Relaxed surfaces of NaO3Ti5 (P-3m1)

Miller indices refer to the conventional cell with roughly a = 3.0 Å, c = 30.1 Å. A slab's termination, or an adsorbate's site, needn't be the most stable one. Unless it was free, the lattice is the bulk crystal's, which may come from another functional.

A (0001) slab (2 Na, 6 O and 10 Ti atoms), relaxed in r2SCAN:
18
Lattice="2.9683 0 0 -1.4841 2.5706 0 0 0 41.7039" pbc="T T F"
Na 0 1.714 7.415
O 0 0 8.958
Ti 1.484 0.857 10.114
Ti 0 1.714 12.354
O 0 0 13.66
Ti 1.484 0.857 14.944
Ti 0 1.714 17.166
O 0 0 18.453
Ti 1.484 0.857 19.739
Ti 0 1.714 21.965
O 0 0 23.251
Ti 1.484 0.857 24.538
Ti 0 1.714 26.76
O 0 0 28.043
Ti 1.484 0.857 29.35
Ti 0 1.714 31.59
O 0 0 32.746
Na 1.484 0.857 34.289
